Relaxed structures: Zr3Nb on amorphous Al2O3

The learned potential PET-MAD made the oxide and the electrode by melting and quenching. DFT then relaxed the atoms toward forces of 0.1 eV/Å.

A periodic stack of oxide and electrode (Al58Nb14O87Zr41), relaxed in r2SCAN:
200
Lattice="10.5 0 0 0 10.5 0 0 0 26.0301" pbc="T T T"
O 10.422 10.29 0.022
O 7.903 8.568 0.41
Al 10.269 3.424 0.573
O 2.118 5.862 0.562
O 7.347 5.788 0.792
Al 0.498 6.396 0.774
O 4.691 1.9 1.21
O 1.569 3.273 1.266
O 4.471 4.715 1.257
O 9.486 2.011 1.422
O 2.738 9.53 1.428
Al 5.324 0.079 1.485
O 6.987 3.324 1.522
O 7.083 0.414 1.618
O 10.15 4.99 1.558
Al 10.336 0.426 1.679
O 5.805 8.771 1.937
Al 5.287 3.315 2.031
Al 3.002 5.4 1.981
Al 7.845 1.898 2.097
O 0.567 7.624 2.072
Al 7.605 9.23 2.25
O 1.302 1.06 2.339
Al 7.468 5.977 2.534
Al 2.125 8.288 2.463
O 3.353 7.05 2.642
O 9.439 9.693 2.573
O 8.181 7.539 2.878
Al 1.702 2.757 3.038
Al 4.983 7.662 2.976
O 4.472 0.192 3.071
Al 2.71 0.297 3.105
Al 9.929 4.769 3.332
O 5.882 6.179 3.285
Al 9.819 7.94 3.375
O 2.559 4.438 3.451
O 8.188 4.662 3.49
O 5.584 3.489 3.752
O 7.925 1.94 3.854
O 0.231 3.305 3.906
O 1.895 9.38 3.86
O 10.26 6.245 4.13
O 7.108 9.912 4.114
O 2.498 1.675 4.299
Al 5.396 5.016 4.538
O 4.813 8.463 4.537
Al 5.372 10.159 4.495
Al 7.497 3.459 4.706
Al 8.033 0.574 5.143
O 10.236 8.429 5.085
O 9.99 0.674 5.175
Al 0.756 9.85 5.183
Al 2.644 4.841 5.264
O 4.085 5.907 5.263
Al 10.335 2.437 5.422
O 4.55 0.548 5.763
O 6.615 4.698 5.75
O 8.878 3.277 5.888
Al 10.422 6.752 5.862
Al 4.642 7.459 5.942
Al 2.95 1.596 6.118
O 3.412 3.463 6.062
O 1.42 5.764 6.148
O 1.845 10.383 6.469
O 1.051 2.364 6.686
O 8.854 6.51 6.731
O 6.187 7.26 6.752
Al 7.157 5.773 7.133
O 3.469 7.985 7.079
Zr 5.723 0.596 7.518
Zr 8.264 8.562 7.671
Zr 7.957 2.706 7.803
Zr 4.66 3.503 7.828
Zr 0.083 0.567 7.923
Al 2.663 9.431 7.918
Zr 2.272 6.488 8.232
Zr 1.475 3.254 8.64
Zr 5.345 7.947 8.849
Zr 9.471 5.596 8.856
Zr 3.616 1.009 9.609
Zr 0.187 8.434 9.69
Zr 8.179 0.193 9.798
Nb 7.068 4.982 9.814
Zr 6.179 2.469 10.177
Nb 9.545 2.876 10.237
Nb 4.335 5.253 10.187
Zr 0.958 0.788 10.741
Nb 1.014 5.679 10.745
Zr 7.946 7.678 10.691
Zr 2.979 8.015 10.717
Nb 5.569 9.815 11.205
Zr 2.552 3.373 11.546
Nb 5.419 7.287 12.023
Zr 8.849 5.307 12.343
Zr 7.973 2.051 12.625
Zr 4.802 1.65 12.726
Zr 9.345 9.803 12.698
Zr 2.91 9.968 12.784
Zr 5.876 4.435 12.891
Zr 0.602 7.564 13.096
Zr 3.228 6.049 13.299
Zr 0.553 1.891 13.498
Zr 6.352 9.769 14.03
Zr 0.675 4.795 14.402
Zr 6.511 6.649 14.758
Zr 3.2 3.248 14.854
Nb 8.39 3.901 14.851
Nb 8.772 0.604 15.221
Nb 3.633 8.197 15.181
Nb 0.915 9.597 15.161
Nb 8.803 8.374 15.362
Zr 3.727 0.443 15.614
Zr 6.185 2.278 15.575
Nb 1.122 7.098 16.167
Nb 0.925 1.626 16.293
Nb 9.192 5.859 16.42
Zr 3.756 5.605 16.545
Zr 6.68 10.275 17.156
Zr 8.758 2.443 17.412
Zr 6.73 4.751 17.453
Zr 0.892 4.129 17.676
Zr 5.683 7.703 17.699
Zr 10.028 9.542 17.712
Zr 3.812 2.543 17.76
Zr 2.748 9.156 17.823
O 2.893 4.583 18.488
Al 1.481 1.1 18.724
O 4.169 8.401 19.126
Al 9.107 5.21 19.243
O 7.262 10.246 19.334
O 8.457 2.319 19.485
O 7.298 4.884 19.585
O 6.717 7.524 19.658
O 9.671 8.691 19.722
O 10.422 3.941 19.827
Al 2.76 5.742 19.796
O 1.944 7.323 19.933
Al 7.908 8.748 20.039
Al 4.363 0.721 20.052
Al 7.389 1.209 20.308
Al 6.143 5.998 20.305
O 0.715 1.265 20.364
O 4.366 5.913 20.592
Al 0.307 7.633 20.615
Al 9.828 2.3 20.679
O 9.835 6.142 20.67
Al 3.528 8.464 20.781
O 5.798 1.694 20.954
O 3.215 1.672 21.349
O 2.151 9.513 21.287
O 4.721 9.839 21.286
O 8.755 0.888 21.439
O 2.084 5.056 21.396
Al 0.287 4.803 21.527
Al 1.773 0.702 21.614
O 7.879 8.75 21.825
O 6.552 6.063 22.09
Al 4.599 2.335 22.153
O 10.337 3.16 22.189
Al 3.592 5.558 22.258
O 4.843 4.035 22.416
O 3.349 7.55 22.358
O 0.482 7.761 22.454
Al 6.977 7.624 22.832
Al 8.668 10.219 22.793
Al 1.832 8.829 22.927
Al 5.436 10.208 22.886
O 7.78 3.402 23.089
Al 6.434 4.564 23.067
O 1.128 0.14 23.187
O 7.04 0.28 23.306
O 10.108 5.372 23.262
O 4.701 1.243 23.549
O 5.569 8.507 23.464
Al 9.61 3.703 23.738
Al 9.777 7.094 23.716
O 9.36 9.025 23.903
O 9.26 1.241 24.042
Al 7.604 1.817 23.962
O 3.65 5.819 24.01
Al 4.137 7.579 24.139
O 7.878 6.964 24.191
O 2.794 8.786 24.505
Al 0.433 0.931 24.647
O 6.109 4.768 24.786
O 0.6 2.858 24.974
O 3.779 3.3 25.171
Al 4.897 1.783 25.343
O 6.602 2.314 25.271
O 8.94 3.886 25.438
Al 4.452 5.112 25.441
O 2.173 0.993 25.452
O 10.296 7.289 25.47
O 5.129 7.018 25.587
Al 9.421 8.886 25.635
Al 2.246 2.728 25.758
Al 6.931 7.177 25.773
Al 3.026 9.995 25.795
O 4.73 10.458 25.808
Al 7.264 4.081 25.963

A periodic stack of oxide and electrode (Al58Nb14O87Zr41), relaxed in r2SCAN:
200
Lattice="10.5 0 0 0 10.5 0 0 0 26.9045" pbc="T T T"
Al 2.653 6.107 0.195
O 6.034 3.513 0.37
Al 0.215 0.733 0.516
O 6.111 5.98 0.507
O 3.35 4.35 0.553
O 8.898 4.736 0.58
O 3.823 1.526 0.702
Al 5.573 1.861 0.665
O 1.547 10.04 0.841
Al 3.358 10.284 0.837
Al 2.635 2.816 0.956
Al 5.555 7.648 1.04
Al 7.164 4.699 1.131
O 0.978 6.038 1.072
Al 0.855 7.994 1.067
O 9.558 8.218 1.118
O 3.835 7.051 1.352
O 4.794 9.62 1.651
Al 10.069 5.349 1.864
O 10.058 1.466 1.976
O 6.068 1.538 2.327
O 7.871 9.96 2.348
O 6.54 7.74 2.493
O 2.158 2.685 2.65
O 8.951 6.408 2.747
O 1.643 7.989 2.71
Al 6.155 10.243 2.652
O 7.231 4.295 2.832
Al 8.466 8.224 2.809
Al 3.125 6.968 3.02
Al 0.458 2.519 3.179
O 10.49 4.235 3.182
Al 9.134 0.48 3.27
O 2.997 5.343 3.457
Al 6.562 2.794 3.596
O 9.766 9.251 3.661
Al 2.993 3.722 3.931
Al 7.899 5.65 3.993
O 7.957 1.632 4.101
Al 0.666 8.343 4.145
O 4.609 2.971 4.23
Al 5.913 7.716 4.175
O 0.036 1.283 4.34
O 4.017 7.863 4.327
O 6.007 9.605 4.3
O 7.816 7.605 4.6
O 6.11 5.954 4.663
Al 0.29 5.047 5.047
O 0.68 6.823 5.004
O 1.621 3.668 5.197
O 8.982 4.972 5.246
O 1.494 9.488 5.224
O 6.778 3.431 5.312
Al 3.098 8.719 5.683
Al 0.291 0.337 5.792
Al 8.053 1.909 5.899
Al 5.115 2.733 5.943
Al 5.961 10.085 5.966
Al 6.34 5.005 6.102
O 4.221 9.947 6.271
O 9.065 0.424 6.373
O 6.315 1.286 6.355
Al 8.023 7.58 6.362
O 3.608 2.134 6.648
Al 1.902 2.871 6.893
O 2.484 7.632 6.913
O 9.598 8.067 6.889
O 6.888 8.87 6.852
O 1.176 1.239 6.966
O 0.225 5.375 6.964
Al 0.681 7.192 7.006
O 5.194 4.169 7.101
O 7.483 5.964 7.085
O 8.442 2.99 7.299
Al 8.981 4.795 7.419
Al 3.9 0.625 7.676
Zr 8.979 9.757 8.307
Zr 6.675 1.847 8.702
Zr 3.91 3.546 8.832
Zr 1.359 0.199 8.921
Zr 5.975 8.867 8.904
Zr 3.033 7.695 8.999
Zr 1.097 4.97 9.055
Zr 9.523 2.733 9.402
Zr 6.05 5.841 9.412
Zr 0.237 7.867 10.199
Zr 4.317 0.525 10.279
Nb 8.842 5.263 10.606
Nb 2.015 2.139 10.678
Nb 7.921 7.626 10.986
Zr 10.037 0.489 11.069
Zr 7.253 10.46 11.147
Zr 5.632 3.224 11.22
Zr 3.535 5.426 11.26
Nb 4.993 8.232 11.37
Zr 0.554 3.944 12.046
Zr 2.236 9.737 12.023
Zr 8.328 2.876 12.398
Nb 6.317 5.809 12.497
Zr 1.569 6.771 12.611
Zr 5.16 0.335 13.349
Zr 3.033 2.358 13.39
Zr 9.925 9.12 13.379
Nb 7.026 8.4 13.596
Zr 9.118 6.048 13.676
Nb 0.461 1.412 13.754
Nb 4.347 7.815 13.88
Zr 6.131 3.442 14.366
Zr 3.515 5.3 14.641
Zr 7.837 0.646 14.701
Nb 0.922 4.617 15.031
Zr 2.718 10.066 15.086
Zr 1.142 7.492 15.347
Zr 9.254 3.138 15.372
Zr 6.551 6.236 15.57
Nb 4.776 1.7 15.942
Nb 8.668 8.454 16.072
Nb 2.162 2.691 16.285
Zr 5.686 9.451 16.392
Zr 0.026 0.455 16.491
Nb 9.532 5.908 16.932
Zr 3.595 7.686 17.279
Zr 7.38 3.786 17.445
Zr 4.613 4.583 17.382
Nb 1.736 5.609 17.733
Zr 7.923 0.268 18.033
Zr 2.812 0.417 17.982
Zr 0.606 8.464 18.095
Zr 6.975 7.152 18.235
Zr 0.171 3.211 18.251
Zr 5.448 1.967 18.762
O 2.58 9.029 18.942
Al 10.302 0.418 19.433
Al 10.028 5.926 19.576
O 1.155 4.992 19.834
O 8.677 10.186 20.003
O 0.152 2.053 20.115
Al 4.557 7.245 20.068
O 6.33 7.058 20.24
O 0.413 9.228 20.202
O 5.775 2.797 20.691
O 4.09 5.529 20.731
Al 2.17 8.821 20.713
O 9.16 6.987 20.824
Al 9.313 8.855 21.087
Al 5.372 4.438 21.244
Al 2.353 5.152 21.217
O 4.042 8.605 21.231
O 1.844 7.13 21.333
Al 7.49 6.803 21.486
Al 0.382 2.885 21.641
O 2.136 3.287 21.762
O 6.936 0.623 22.034
O 2.129 10.073 22.064
O 10.232 4.401 22.211
O 6.74 5.328 22.192
O 7.692 8.373 22.246
Al 5.747 1.978 22.267
O 10.01 1.548 22.596
O 4.259 1.04 22.715
O 4.633 3.615 22.717
O 10.024 9.363 22.663
Al 3.862 9.667 22.697
Al 8.295 1.455 22.905
Al 3.121 2.431 23.01
Al 0.769 0.163 23.114
O 2.765 5.518 23.053
Al 2.069 7.096 23.066
Al 7.001 9.703 23.09
O 7.175 2.789 23.208
Al 10.223 5.215 23.705
Al 7.035 4.466 23.752
O 0.423 6.869 23.788
O 3.026 8.367 23.827
O 1.67 1.562 23.85
O 5.47 9.486 23.923
O 8.021 0.228 24.215
Al 3.952 4.787 24.154
Al 10.104 8.437 24.171
O 8.572 5.032 24.468
O 3.114 3.304 24.681
O 0.859 9.644 24.724
O 5.669 4.692 24.832
Al 1.499 2.785 25.121
O 0.37 4.176 25.081
O 8.83 8.109 25.22
Al 2.355 8.919 25.358
O 3.704 5.884 25.642
Al 5.526 9.731 25.692
Al 8.023 0.985 25.8
O 8.665 2.529 25.793
Al 9.245 4.102 25.861
O 3.778 9.725 26.086
O 6.284 0.796 26.303
Al 4.98 4.87 26.526
O 1.851 7.709 26.502
O 9.19 0.012 26.707
O 6.565 8.65 26.707
Al 8.485 8.797 26.733
O 1.266 2.165 26.796

A periodic stack of oxide and electrode (Al58Nb14O87Zr41), relaxed in r2SCAN:
200
Lattice="10.5 0 0 0 10.5 0 0 0 26.9856" pbc="T T T"
O 4.196 5.536 0.003
O 4.819 2.591 0.111
O 10.438 7.59 0.133
O 7.04 4.238 0.209
O 6.139 0.042 0.294
Al 6.048 8.818 0.312
Al 5.347 4.274 0.492
O 0.595 1.853 0.644
O 7.778 8.357 0.747
Al 0.84 3.61 0.873
Al 2.674 5.532 0.946
Al 5.94 1.494 1.131
O 4.493 8.51 1.093
O 0.767 9.733 1.264
Al 8.123 3.78 1.476
O 2.458 3.864 1.648
O 9.884 4.109 1.739
O 7.604 2.049 1.788
O 1.972 6.806 1.945
Al 0.582 8.007 1.923
Al 0.995 0.786 2.063
O 5.052 4.271 2.286
O 6.284 7.111 2.48
O 9.574 7.103 2.542
Al 7.934 7.925 2.54
O 4.953 1.629 2.625
O 2.527 1.251 2.742
Al 3.63 3.005 2.713
Al 4.693 7.906 2.692
O 7.841 4.912 2.784
Al 8.369 0.974 2.984
O 7.856 9.769 3.037
Al 6.18 5.421 3.095
O 10.146 1.033 3.158
Al 9.648 5.384 3.236
Al 3.934 0.473 3.507
O 3.977 6.567 3.607
O 0.943 5.258 3.831
Al 2.123 6.686 3.843
O 1.181 8.268 3.796
O 4.497 9.297 3.838
O 3.086 3.497 4.406
O 7.843 7.682 4.437
O 8.223 1.481 4.701
O 6.174 5.53 4.83
Al 7.91 9.368 4.8
Al 10.142 1.115 4.994
Al 1.459 4.022 5.012
O 9.112 5.227 5.006
O 3.908 1.096 5.125
O 0.106 2.848 5.292
Al 0.543 8.991 5.305
O 9.493 9.848 5.303
O 1.209 0.196 5.516
Al 4.489 6.099 5.463
Al 7.715 6.237 5.473
O 2.695 6.507 5.603
Al 4.96 9.171 5.632
O 6.508 10.091 5.637
Al 4.118 2.838 5.805
Al 7.074 1.284 6.053
O 5.875 2.544 6.171
O 5.308 7.538 6.204
Al 2.68 0.596 6.424
Al 9.685 4.166 6.367
O 4.452 4.564 6.457
O 0.418 7.723 6.507
O 1.026 4.751 6.63
O 3.59 9.564 6.638
O 2.985 2.266 7.073
Al 1.678 6.521 7.069
O 8.088 6.976 7.054
Al 6.021 4.038 7.257
O 8.039 1.012 7.482
Zr 6.39 7.318 8.209
Zr 9.747 7.521 8.35
Nb 8.078 5.002 8.613
Zr 3.646 9.437 8.748
Nb 8.968 2.371 8.779
Zr 0.769 4.406 8.884
Zr 7.712 10.008 9.002
Zr 3.178 1.961 9.123
Nb 0.767 10.493 9.222
Zr 3.895 4.93 9.958
Zr 1.935 7.113 10.11
Zr 6.467 3.239 10.211
Nb 0.775 1.832 10.817
Zr 7.964 7.217 10.926
Nb 8.548 0.971 10.973
Zr 4.944 7.678 10.992
Zr 5.631 0.158 11.182
Zr 9.206 4.126 11.297
Zr 2.786 9.857 11.445
Zr 10.413 9.369 11.689
Zr 4.294 2.788 12.177
Zr 1.563 3.946 12.51
Zr 0.152 6.643 12.53
Nb 3.39 5.943 12.828
Zr 7.233 2.31 13.011
Zr 6.243 5.25 13.059
Zr 7.781 9.459 13.175
Zr 10.244 1.324 13.602
Nb 5.265 8.207 13.749
Zr 2.594 1.007 14.041
Zr 2.414 8.432 14.108
Nb 8.549 6.939 14.418
Zr 5.467 0.486 14.645
Zr 9.235 4.209 14.557
Nb 3.67 3.717 14.81
Zr 1.247 5.942 15.212
Nb 10.225 8.86 15.167
Nb 8.474 0.941 15.597
Nb 6.52 3.115 15.564
Nb 1.02 2.916 15.842
Zr 4.347 6.191 15.752
Zr 7.169 8.578 16.154
Nb 0.894 0.336 16.509
Zr 4.214 9.168 16.576
Zr 7.123 5.453 16.773
Zr 3.464 1.736 16.904
Zr 9.561 6.724 17.403
Zr 6.571 0.726 17.614
Zr 9.199 2.962 17.615
Zr 1.848 7.893 17.619
Zr 2.406 4.824 17.968
Zr 5.263 3.643 18.261
Zr 9.553 9.99 18.277
Zr 5.069 6.633 18.678
Zr 7.27 8.622 19.113
Al 7.984 4.975 19.423
O 9.006 3.471 19.78
O 1.644 8.01 19.821
O 1.643 5.17 20.074
O 5.893 10.219 20.09
Al 2.701 6.643 20.231
O 5.827 2.694 20.297
O 4.387 7.637 20.501
O 10.42 10.215 20.46
O 2.95 10.374 20.747
O 0.904 2.415 20.761
Al 9.048 7.075 20.755
Al 1.424 9.392 20.796
Al 6.51 1.178 20.931
Al 4.519 9.392 20.889
Al 9.627 2.45 21.056
O 3.31 2.951 21.098
O 7.936 5.675 21.116
O 8.299 1.174 21.2
Al 1.792 3.921 21.215
O 8.164 8.611 21.196
Al 2.369 1.461 21.268
Al 4.928 3.582 21.576
Al 9.029 10.073 21.569
O 5.186 5.33 21.717
O 2.695 6.686 22.079
O 10.077 6.874 22.247
O 5.761 0.881 22.506
Al 6.893 5.331 22.496
Al 4.543 6.94 22.479
O 4.678 8.877 22.586
O 1.26 9.014 22.554
O 6.896 3.491 22.674
O 9.892 2.876 22.817
Al 1.235 7.269 22.842
O 1.789 1.144 22.915
O 1.807 4.084 23.009
O 6.341 6.863 23.256
O 9.456 10.277 23.29
O 4.594 3.344 23.37
Al 8.396 3.292 23.617
Al 5.895 2.149 23.746
Al 0.738 10.366 23.72
Al 1.149 2.573 23.856
O 8.427 5.055 23.859
Al 9.456 6.446 23.884
Al 5.125 10.017 23.926
Al 3.297 4.317 24.051
O 3.92 5.995 24.269
O 0.657 6.583 24.425
O 6.881 9.617 24.395
O 7.64 1.895 24.479
Al 6.916 7.841 24.573
Al 8.323 0.225 24.651
O 4.828 1.102 24.776
O 0.318 1.429 24.908
O 8.632 7.607 24.969
O 2.618 3.026 25.136
O 4.152 8.953 25.064
O 1.161 9.532 25.238
Al 4.242 6.996 25.746
Al 3.673 1.776 25.931
O 5.959 7.501 26.002
Al 2.75 9.29 26.032
Al 1.033 6.695 26.129
O 9.249 10.207 26.106
O 2.586 7.483 26.339
Al 0.574 0.438 26.389
Al 9.062 8.487 26.544
O 2.656 0.488 26.567
O 1.266 5.082 26.834

A periodic stack of oxide and electrode (Al58Nb14O87Zr41), relaxed in r2SCAN:
200
Lattice="10.5 0 0 0 10.5 0 0 0 27.0802" pbc="T T T"
Al 3.649 1.629 0.222
O 4.537 3.151 0.162
Al 1.98 5.842 0.301
O 5.564 7.892 0.315
O 7.945 9.998 0.28
Al 9.158 5.661 0.441
O 5.082 0.357 0.569
Al 4.41 9.232 0.598
O 8.593 3.933 0.693
Al 6.153 3.565 0.766
O 0.324 5.44 0.815
O 8.098 6.806 1.037
O 2.154 7.435 1.123
Al 9.715 9.884 1.068
Al 6.74 0.411 1.187
O 9.82 1.154 1.158
O 7.036 2.135 1.316
O 1.109 9.837 1.264
O 5.653 5.17 1.533
Al 6.462 6.803 1.455
Al 1.196 1.186 1.57
Al 8.924 2.509 1.898
O 2.457 4.906 1.89
O 3.016 1.702 2.016
O 3.941 9.31 2.324
O 0.186 3.064 2.54
Al 0.731 4.755 2.451
Al 4.081 5.142 2.508
Al 2.773 8.001 2.656
O 9.355 9.125 2.673
O 6.714 10.096 2.828
O 6.56 7.53 3.047
O 4.031 6.804 3.09
O 0.88 0.714 3.358
O 8.38 2.143 3.535
Al 3.626 2.426 3.526
Al 7.816 8.726 3.521
Al 5.04 10.116 3.537
O 4.483 3.991 3.74
O 10.277 5.506 3.656
Al 0.309 9.589 3.665
O 5.054 1.355 3.921
O 1.633 8.408 3.924
Al 0.543 2.233 4.139
Al 5.267 7.351 4.239
Al 6.854 1.905 4.399
O 2.145 2.953 4.424
O 4.862 8.951 4.848
O 2.374 5.923 5.041
O 7.93 8.097 5.2
O 9.946 9.77 5.162
O 6.595 3.408 5.265
Al 9.938 5.623 5.346
O 5.72 6.181 5.418
Al 1.694 7.432 5.473
O 7.376 0.752 5.599
Al 2.19 4.32 5.642
Al 5.196 4.468 5.578
Al 9.132 0.716 5.842
O 10.436 1.893 5.755
O 10.488 7.221 5.935
O 8.327 5.432 6.1
O 0.457 4.383 6.156
O 3.731 3.925 6.352
Al 9.286 8.574 6.438
Al 7.144 6.923 6.494
Al 7.538 3.944 6.712
O 2.502 8.246 6.79
Zr 4.435 9.021 7.181
O 8.587 2.661 7.296
Al 0.005 3.014 7.268
O 8.954 10.246 7.314
O 5.968 4.417 7.444
Zr 6.962 0.604 7.894
O 1.819 2.83 7.879
Zr 4.075 3.11 8.309
Zr 1.635 8.147 8.757
Zr 1.806 0.926 8.882
Nb 6.866 8.277 8.939
Zr 9.269 6.733 9.013
Al 9.724 9.866 8.979
Nb 4.504 0.237 9.42
Zr 6.409 5.28 9.361
Zr 8.617 2.763 9.583
Zr 1.176 4.074 9.726
Zr 4.293 7.704 10.133
Nb 5.919 2.442 10.639
Zr 7.662 10.486 10.857
Zr 3.789 4.779 11.045
Zr 0.164 1.548 11.406
Nb 1.215 6.74 11.385
Nb 9.631 8.377 11.365
Zr 9.226 4.926 11.509
Zr 3.317 2.022 11.601
Nb 6.962 7.337 11.701
Zr 2.112 9.526 11.754
Zr 5.048 9.999 12.269
Nb 7.832 1.831 12.744
Zr 6.531 4.532 12.805
Zr 3.956 7.026 12.958
Zr 1.437 4.548 13.174
Nb 8.748 6.748 13.634
Zr 9.956 10.245 13.564
Nb 7.178 9.334 13.86
Nb 2.197 1.485 13.971
Zr 9.621 3.263 14.286
Nb 4.056 4.138 14.345
Zr 0.859 7.719 14.362
Zr 5.219 1.7 14.537
Zr 3.504 9.384 14.885
Zr 6.014 6.762 15.209
Zr 7.84 1.159 15.603
Nb 2.828 6.134 15.587
Nb 6.918 4.148 15.775
Zr 1.632 3.537 16.216
Zr 9.786 5.862 16.234
Nb 8.768 8.605 16.169
Zr 0.412 0.791 16.26
Zr 6.118 9.532 16.7
Zr 3.389 0.948 16.918
Zr 9.163 3.12 17.464
Zr 1.177 8.833 17.464
Zr 4.048 7.76 17.581
Zr 4.278 4.548 17.665
Zr 6.247 2.314 17.898
Zr 7.161 6.197 17.936
Zr 1.627 6.009 18.244
Zr 8.607 0.292 18.313
Al 9.347 7.828 18.919
Zr 1.246 1.946 18.966
O 9.176 5.98 18.959
O 10.096 3.102 19.613
O 0.539 8.269 19.578
O 4.579 4.256 19.855
Al 4.858 6.049 20.016
Al 9.941 4.843 20.068
O 1.07 5.423 20.29
O 9.031 0.652 20.387
O 8.456 8.26 20.528
O 2.465 1.495 20.615
Al 3.593 3.005 20.61
Al 8.71 2.451 20.702
O 6.498 6.215 20.8
Al 1.16 8.579 21.186
O 8.762 4.341 21.258
O 2.798 9.282 21.344
O 3.736 6.561 21.374
Al 8.906 9.754 21.381
Al 3.538 0.459 21.563
Al 2.201 5.699 21.626
O 4.595 2.011 21.747
Al 7.119 7.763 21.689
O 2.657 3.956 21.854
Al 7.325 5.082 21.933
O 0.011 9.581 22.143
O 5.55 8.437 22.225
O 1.289 7.152 22.254
Al 3.832 8.114 22.275
O 9.322 2.153 22.572
O 7.635 9.548 22.563
O 6.603 3.885 22.889
O 7.795 6.541 22.892
O 4.196 10.423 23.125
Al 5.524 2.595 23.153
Al 5.993 9.931 23.294
Al 2.703 3.79 23.599
O 6.578 1.207 23.7
Al 10.14 3.382 23.674
O 10.248 5.149 23.692
O 2.418 5.539 23.768
Al 8.337 1.382 23.879
Al 0.865 6.548 23.944
Al 0.009 9.531 23.912
O 3.311 8.084 23.99
O 1.336 2.768 24.199
O 10.082 7.803 24.194
O 4.294 3.447 24.274
Al 8.72 6.639 24.373
O 1.434 10.27 24.621
O 9.089 10.41 24.637
Al 3.623 9.798 24.788
O 8.947 2.749 24.935
Al 3.27 6.592 25.015
O 5.481 9.3 24.952
O 5.067 6.266 25.155
Al 1.821 1.369 25.304
O 7.675 7.836 25.309
O 3.549 1.018 25.511
Al 5.944 7.729 25.602
Al 4.737 4.388 25.778
O 8.83 5.509 25.765
O 1.57 7.009 25.756
Al 8.58 9.215 25.907
Al 8.196 3.89 25.987
O 6.488 4.035 26.135
O 3.209 5.217 26.289
O 3.144 9.109 26.473
O 10.121 8.835 26.704
O 1.743 1.766 27.01
Al 1.446 8.598 26.968
